Relaxed structures: Pnma YCrO3(110) on P3221 SiO2(10-10)

1 cell of YCrO3(110) on 2 of SiO2(10-10), with [001] along [0001]; the film is strained by +4.4% and +3.0% in the plane and −2.3% along its normal. The learned potential PET-MAD placed the film on the substrate, for up to three pairs of terminations. DFT then relaxed up to 6 Å on each side of the interface, with the rest of the substrate held and the rest of the film rigid, and the same atoms of each slab alone.

The interface (18 Cr, 114 O, 30 Si and 18 Y atoms), relaxed in r2SCAN+rVV10:
180
Lattice="0 5.3827 0 -9.748 0 0 0 0 56" pbc="T T F"
O -5.275 4.505 7.314
O -0.401 4.505 7.314
Si -4.905 3.753 8.566
Si -0.031 3.753 8.566
O -5.613 2.419 9.108
O -0.739 2.419 9.108
O -8.673 4.196 9.662
O -3.799 4.196 9.662
O -7.62 1.178 10.252
O -2.746 1.178 10.252
Si -6.153 1.794 10.497
Si -1.279 1.794 10.497
Si -8.588 5.38 10.773
Si -3.714 5.38 10.773
O -5.193 0.599 11.004
O -0.319 0.599 11.004
O -6.186 2.972 11.6
O -1.312 2.972 11.6
O -8.052 4.76 12.157
O -3.178 4.76 12.157
Si -7.129 3.579 12.76
Si -2.255 3.579 12.76
O -8.072 2.396 13.324
O -3.198 2.396 13.324
O -6.204 4.193 13.925
O -1.33 4.193 13.925
O -5.219 1.19 14.493
O -0.345 1.19 14.493
Si -8.616 1.794 14.719
Si -3.742 1.794 14.719
Si -6.179 0 15.019
Si -1.305 0 15.019
O -7.656 0.604 15.245
O -2.782 0.604 15.245
O -8.641 2.984 15.813
O -3.767 2.984 15.813
O -5.636 4.779 16.411
O -0.762 4.779 16.411
Si -9.575 3.588 16.979
Si -4.701 3.588 16.979
O -5.636 2.398 17.548
O -0.762 2.398 17.548
O -8.641 4.193 18.146
O -3.767 4.193 18.146
O -7.656 1.19 18.714
O -2.782 1.19 18.714
Si -6.179 1.794 18.94
Si -1.305 1.794 18.94
Si -8.616 0 19.24
Si -3.742 0 19.24
O -5.219 0.604 19.466
O -0.345 0.604 19.466
O -6.204 2.984 20.034
O -1.33 2.984 20.034
O -8.073 4.779 20.632
O -3.199 4.779 20.632
Si -7.138 3.588 21.2
Si -2.264 3.588 21.2
O -8.073 2.398 21.769
O -3.199 2.398 21.769
O -6.204 4.193 22.367
O -1.33 4.193 22.367
O -5.219 1.19 22.935
O -0.345 1.19 22.935
Si -8.616 1.794 23.161
Si -3.742 1.794 23.161
Si -6.18 0.005 23.451
Si -1.305 0.002 23.462
O -7.657 0.602 23.671
O -2.785 0.604 23.693
O -3.727 3.025 24.196
O -8.729 2.908 24.361
O -5.653 4.758 24.834
O -0.75 4.804 24.858
Si -4.747 3.52 25.333
Si -9.687 3.562 25.504
O -5.71 2.245 25.636
O -1.002 2.499 26.099
O -3.81 4.073 26.542
O -8.867 4.13 26.789
O -7.899 1.148 26.931
Si -6.381 1.714 27.018
O -2.985 1.214 27.152
O -5.503 0.404 27.488
Si -1.551 1.913 27.506
Si -3.929 5.358 27.514
Si -8.838 0.074 27.717
O -0.555 0.707 27.955
O -6.314 2.928 28.012
O -1.701 2.987 28.702
O -3.755 4.895 29.064
O -8.257 5.135 29.229
Y -6.088 4.297 29.508
O -5.931 1.065 30.062
Cr -2.693 3.687 30.106
Cr -7.744 1.273 30.518
O -7.292 3.034 30.964
O -9.545 1.693 31.278
O -2.621 2.235 31.372
O -4.649 4.125 31.435
O -1.77 4.76 31.354
Y -4.393 0.963 31.452
Y -9.328 3.905 31.572
O -7.458 5.366 31.904
Cr -1.309 1.114 32.298
Cr -6.364 3.764 32.519
O -5.337 2.156 33.083
Y -3.175 3.667 33.233
O -8.066 3.24 33.426
O -0.132 0.015 33.507
O -3.021 0.545 33.541
O -1.118 2.68 33.565
Y -7.825 1.036 33.815
O -5.643 4.856 33.977
Cr -4.689 1.087 34.617
Cr -9.535 3.779 34.6
O -3.651 2.689 35.232
Y -1.573 1.169 35.394
O -6.401 1.655 35.512
O -8.157 4.835 35.646
O -9.219 2.135 35.697
O -1.26 4.338 35.836
Y -6.046 3.85 35.955
O -4.026 5.381 36.131
Cr -7.84 1.07 36.767
Cr -2.968 3.765 36.765
O -1.908 2.145 37.401
Y -9.64 3.674 37.577
O -4.675 3.192 37.696
O -6.464 0.008 37.834
O -7.528 2.691 37.886
O -9.282 0.488 38.021
Y -4.361 0.977 38.139
O -2.287 4.836 38.301
Cr -1.259 1.07 38.943
Cr -6.134 3.764 38.943
O -0.234 2.689 39.586
Y -7.905 1.169 39.747
O -2.984 1.655 39.865
O -4.74 4.835 39.999
O -5.802 2.135 40.051
O -7.592 4.338 40.19
Y -2.63 3.85 40.308
O -0.61 5.381 40.484
Cr -4.424 1.07 41.12
Cr -9.299 3.765 41.119
O -8.239 2.145 41.754
Y -6.223 3.674 41.931
O -1.258 3.192 42.05
O -3.047 0.008 42.188
O -4.111 2.691 42.239
O -5.865 0.488 42.374
Y -0.945 0.977 42.492
O -8.618 4.836 42.654
Cr -7.591 1.07 43.297
Cr -2.717 3.764 43.296
O -6.583 2.664 43.871
Y -4.437 1.137 44.073
O -9.349 1.661 44.231
O -1.381 4.884 44.394
O -2.387 2.178 44.469
O -4.189 4.323 44.509
Y -9.052 3.856 44.602
O -7.016 5.288 44.797
Cr -5.924 3.703 45.346
Cr -1.012 1.14 45.663
O -5.008 2.072 45.983
Y -2.836 3.804 46.329
O -7.632 3 46.411
O -9.353 0.026 46.48
O -0.696 2.879 46.639
O -2.621 0.565 46.801
Y -7.195 0.816 46.844
O -5.377 4.747 46.877
Cr -4.148 1.363 47.539
Cr -9.047 3.811 47.471
O -3.622 3.041 48.231
O -5.761 1.4 48.561
Y -5.78 3.614 48.629
O -7.848 4.457 48.666

The strained slab of Pnma YCrO3(110) alone (18 Cr, 54 O and 18 Y atoms), relaxed in r2SCAN+rVV10:
90
Lattice="0 5.3827 0 -9.748 0 0 0 0 33.6" pbc="T T F"
Y -6.71 3.869 7.103
O -6.522 0.583 7.213
O -4.705 2.933 7.198
O -8.801 4.617 7.582
Cr -8.176 0.89 8.262
Cr -3.405 3.676 8.28
O -7.134 2.668 8.839
Y -5.208 1.31 8.9
O -0.072 1.591 9.029
O -3.057 2.153 9.269
O -4.762 4.456 9.332
O -1.98 4.664 9.256
Y -9.627 3.763 9.444
O -7.354 0.076 9.741
Cr -1.598 1.024 10.171
Cr -6.473 3.804 10.368
O -5.421 2.238 10.94
Y -3.329 3.72 11.146
O -8.186 3.241 11.222
O -0.246 0.023 11.32
O -1.254 2.685 11.384
O -3.058 0.532 11.529
Y -7.923 1.036 11.678
O -5.8 4.882 11.849
Cr -4.78 1.102 12.447
Cr -9.659 3.788 12.442
O -3.765 2.702 13.089
Y -1.688 1.181 13.25
O -6.515 1.668 13.369
O -8.271 4.847 13.502
O -9.333 2.148 13.554
O -1.375 4.35 13.693
Y -6.161 3.862 13.811
O -4.141 0.01 13.988
Cr -7.955 1.083 14.623
Cr -3.082 3.777 14.622
O -2.022 2.158 15.258
Y -0.006 3.686 15.434
O -4.789 3.204 15.553
O -6.578 0.021 15.691
O -7.642 2.704 15.742
O -9.396 0.501 15.877
Y -4.476 0.989 15.996
O -2.401 4.848 16.157
Cr -1.374 1.082 16.8
Cr -6.248 3.776 16.799
O -0.349 2.702 17.442
Y -8.019 1.181 17.604
O -3.099 1.668 17.722
O -5.917 2.148 17.907
O -4.854 4.847 17.856
O -7.706 4.35 18.046
Y -2.744 3.862 18.165
O -0.724 0.01 18.341
Cr -4.538 1.083 18.977
Cr -9.413 3.777 18.975
O -8.353 2.158 19.611
Y -6.337 3.686 19.787
O -1.373 3.204 19.906
O -3.162 0.021 20.044
O -4.226 2.704 20.096
O -5.98 0.501 20.231
Y -1.059 0.989 20.349
O -8.732 4.848 20.511
Cr -7.705 1.082 21.153
Cr -2.832 3.776 21.152
O -6.698 2.676 21.728
Y -4.551 1.15 21.93
O -9.463 1.673 22.088
O -2.501 2.19 22.326
O -1.496 4.896 22.25
O -4.303 4.336 22.365
Y -9.166 3.868 22.459
O -7.13 5.301 22.654
Cr -6.039 3.716 23.203
Cr -1.127 1.152 23.519
O -5.122 2.084 23.84
Y -2.95 3.816 24.186
O -9.467 0.038 24.336
O -7.747 3.012 24.268
O -0.81 2.891 24.495
O -2.735 0.577 24.657
Y -7.309 0.829 24.701
O -5.492 4.759 24.733
Cr -9.162 3.823 25.328
Cr -4.262 1.375 25.396
O -3.737 3.053 26.088
O -5.875 1.412 26.418
Y -5.894 3.627 26.485
O -7.962 4.47 26.522

The strained slab of Pnma YCrO3(110) alone (18 Cr, 54 O and 18 Y atoms), relaxed in r2SCAN+rVV10:
90
Lattice="0 5.3827 0 -9.748 0 0 0 0 33.6" pbc="T T F"
O -4.923 2.599 6.917
O -3.29 0.155 7.325
Y -5.265 4.652 7.36
O -7.287 0.441 7.523
Cr -3.792 1.825 8.114
Cr -8.391 4.613 8.407
O -0.072 3.353 8.69
Y -1.983 4.691 8.956
O -6.771 3.902 9.056
O -5.008 0.902 9.289
O -3.985 3.589 9.28
O -2.174 1.472 9.373
Y -7.107 1.726 9.373
O -9.174 0.458 9.589
Cr -0.507 2.108 10.217
Cr -5.337 4.62 10.325
O -1.547 3.631 10.937
Y -3.543 2.086 11.107
O -8.492 2.614 11.125
O -6.751 0.335 11.313
O -5.65 3.048 11.457
O -3.889 5.255 11.532
Y -8.883 4.802 11.656
O -1.126 0.937 11.806
Cr -7.065 2.02 12.422
Cr -2.182 4.704 12.463
O -3.206 3.095 13.09
Y -5.284 4.615 13.251
O -0.456 4.129 13.369
O -8.448 0.949 13.503
O -7.386 3.649 13.555
O -5.596 1.447 13.694
Y -0.81 1.935 13.812
O -2.831 0.404 13.988
Cr -3.889 2.02 14.623
Cr -8.764 4.714 14.624
O -4.949 3.639 15.258
Y -6.965 2.111 15.434
O -2.182 2.593 15.553
O -0.393 0.394 15.691
O -9.077 3.093 15.743
O -7.323 5.296 15.878
Y -2.496 4.808 15.996
O -4.57 0.949 16.158
Cr -0.723 2.021 16.8
Cr -5.598 4.715 16.8
O -6.622 3.095 17.443
Y -8.7 4.615 17.605
O -3.872 4.129 17.723
O -2.117 0.949 17.857
O -1.054 3.649 17.908
O -9.013 1.447 18.047
Y -4.227 1.935 18.166
O -6.247 0.404 18.342
Cr -7.306 2.02 18.976
Cr -2.433 4.714 18.977
O -8.366 3.639 19.612
Y -0.634 2.111 19.788
O -5.599 2.593 19.907
O -3.809 0.394 20.045
O -2.746 3.093 20.096
O -0.992 5.296 20.232
Y -5.912 4.808 20.35
O -7.987 0.949 20.512
Cr -4.139 2.021 21.153
Cr -9.014 4.715 21.154
O -0.288 3.077 21.814
Y -2.302 4.601 21.952
O -5.564 0.976 22.119
O -7.308 4.137 22.057
O -4.419 3.692 22.286
O -2.687 1.417 22.496
Y -7.66 1.941 22.523
O -9.68 0.386 22.692
Cr -5.869 4.826 23.279
Cr -0.979 1.932 23.417
O -1.974 3.578 23.996
O -7.235 0.445 24.308
Y -4.076 2.359 24.263
O -9.021 2.519 24.344
O -6.144 3.203 24.359
O -4.448 0.214 24.546
Y -9.245 4.766 24.698
O -1.442 0.696 25.041
Cr -2.788 4.849 25.222
Cr -7.451 2.352 25.571
O -3.826 3.68 26.143
Y -5.947 4.891 26.229
O -7.947 4.005 26.32
O -6.4 1.488 26.744

The interface (18 Cr, 114 O, 30 Si and 18 Y atoms), relaxed in r2SCAN+rVV10:
180
Lattice="0 5.3827 0 -9.748 0 0 0 0 53.76" pbc="T T F"
O -8.764 3.945 6.538
O -3.89 3.945 6.538
O -6.995 0.761 6.777
O -2.122 0.761 6.777
Si -8.28 5.165 7.328
Si -3.406 5.165 7.328
Si -5.91 1.584 7.545
Si -1.036 1.584 7.545
O -9.342 1.032 7.634
O -4.468 1.032 7.634
O -6.19 2.802 8.49
O -1.316 2.802 8.49
O -7.778 4.863 8.892
O -2.904 4.863 8.892
Si -7.112 3.586 9.587
Si -2.238 3.586 9.587
O -8.122 2.469 10.162
O -3.248 2.469 10.162
O -6.176 4.16 10.773
O -1.302 4.16 10.773
O -5.216 1.18 11.297
O -0.342 1.18 11.297
Si -8.619 1.802 11.541
Si -3.745 1.802 11.541
Si -6.179 0 11.842
Si -1.305 0 11.842
O -7.656 0.604 12.068
O -2.782 0.604 12.068
O -8.641 2.984 12.637
O -3.767 2.984 12.637
O -5.636 4.779 13.235
O -0.762 4.779 13.235
Si -9.575 3.588 13.803
Si -4.701 3.588 13.803
O -5.636 2.398 14.371
O -0.762 2.398 14.371
O -8.641 4.193 14.969
O -3.767 4.193 14.969
O -7.656 1.19 15.537
O -2.782 1.19 15.537
Si -6.179 1.794 15.763
Si -1.305 1.794 15.763
Si -8.616 0 16.063
Si -3.742 0 16.063
O -5.219 0.604 16.289
O -0.345 0.604 16.289
O -6.204 2.984 16.858
O -1.33 2.984 16.858
O -8.073 4.779 17.456
O -3.199 4.779 17.456
Si -7.138 3.588 18.024
Si -2.264 3.588 18.024
O -8.073 2.398 18.592
O -3.199 2.398 18.592
O -6.204 4.193 19.19
O -1.33 4.193 19.19
O -5.219 1.19 19.759
O -0.345 1.19 19.759
Si -8.616 1.794 19.984
Si -3.742 1.794 19.984
Si -6.179 0 20.284
Si -1.305 0 20.284
O -7.656 0.604 20.51
O -2.782 0.604 20.51
O -8.641 2.984 21.079
O -3.767 2.984 21.079
O -5.629 4.779 21.656
O -0.725 4.772 21.667
Si -4.49 3.818 22.24
Si -9.481 3.654 22.294
O -3.39 4.719 22.987
O -0.573 2.538 23.115
O -5.188 2.875 23.325
O -8.483 4.302 23.375
O -7.002 1.023 23.524
Si -5.848 1.819 24.31
Si -7.982 0.058 24.395
Si -3.298 5.378 24.443
O -2.032 0.941 24.472
Si -0.733 1.878 24.592
O -4.653 0.824 24.829
O -9.218 0.941 24.964
O -6.521 2.36 25.649
O -3.296 4.253 25.59
O -7.078 4.811 25.572
O -1 3.004 25.739
Si -2.356 3.353 26.601
Si -6.815 3.601 26.675
O -3.094 1.985 27.061
Y -4.846 0.478 27.369
O -5.43 3.726 27.538
O -7.99 3.636 27.754
O -6.816 0.98 27.949
O -2.35 4.244 27.968
Cr -3.305 2.717 28.939
Cr -8.144 5.302 28.858
O -4.461 1.223 29.38
Y -6.64 2.537 29.567
O -1.733 2.064 29.702
O -9.577 4.417 29.934
O -8.563 1.506 29.955
O -6.803 4.743 30.085
Y -1.882 5.276 30.131
O -3.953 3.88 30.284
Cr -0.194 2.676 30.816
Cr -5.071 0.022 30.946
O -6.091 1.6 31.551
Y -8.244 0.041 31.774
O -3.355 0.589 31.826
O -0.57 1.056 32.015
O -1.552 3.745 31.965
O -8.477 3.21 32.142
Y -3.659 2.788 32.278
O -5.675 4.282 32.453
Cr -1.905 0.005 33.077
Cr -6.753 2.68 33.073
O -7.78 1.088 33.713
Y -0.11 2.608 33.874
O -5.03 2.122 33.993
O -3.275 4.325 34.127
O -2.212 1.642 34.178
O -0.423 4.822 34.317
Y -5.385 5.311 34.436
O -7.405 3.78 34.612
Cr -8.464 0.013 35.246
Cr -3.591 2.707 35.248
O -9.524 1.632 35.882
Y -1.792 0.104 36.058
O -6.756 0.586 36.177
O -4.967 3.769 36.315
O -3.903 1.086 36.366
O -2.149 3.289 36.502
Y -7.07 2.801 36.62
O -9.145 4.324 36.782
Cr -5.297 0.014 37.423
Cr -0.424 2.708 37.424
O -1.449 1.088 38.066
Y -3.527 2.608 38.228
O -8.447 2.122 38.346
O -5.629 1.642 38.531
O -6.691 4.325 38.48
O -3.839 4.822 38.67
Y -8.801 5.311 38.789
O -1.074 3.78 38.965
Cr -2.132 0.013 39.599
Cr -7.007 2.707 39.601
O -3.192 1.632 40.235
Y -5.208 0.104 40.411
O -0.425 0.586 40.53
O -7.32 1.086 40.719
O -8.384 3.769 40.668
O -5.566 3.289 40.855
Y -0.739 2.801 40.973
O -2.813 4.324 41.135
Cr -8.714 0.014 41.776
Cr -3.84 2.708 41.777
O -4.848 1.113 42.352
Y -6.994 2.64 42.554
O -2.082 2.117 42.712
O -0.302 4.276 42.874
O -9.045 1.6 42.95
O -7.243 4.837 42.989
Y -2.379 5.305 43.083
O -4.415 3.872 43.278
Cr -5.507 0.074 43.827
Cr -0.671 2.638 44.143
O -6.423 1.705 44.464
Y -8.595 5.357 44.81
O -3.799 0.778 44.892
O -2.078 3.751 44.96
O -0.987 0.899 45.119
Y -4.237 2.961 45.325
O -8.81 3.213 45.281
O -6.054 4.414 45.357
Cr -7.283 2.415 46.02
Cr -2.384 5.349 45.952
O -7.809 0.736 46.712
O -5.67 2.377 47.042
Y -5.651 0.163 47.109
O -3.583 4.703 47.146
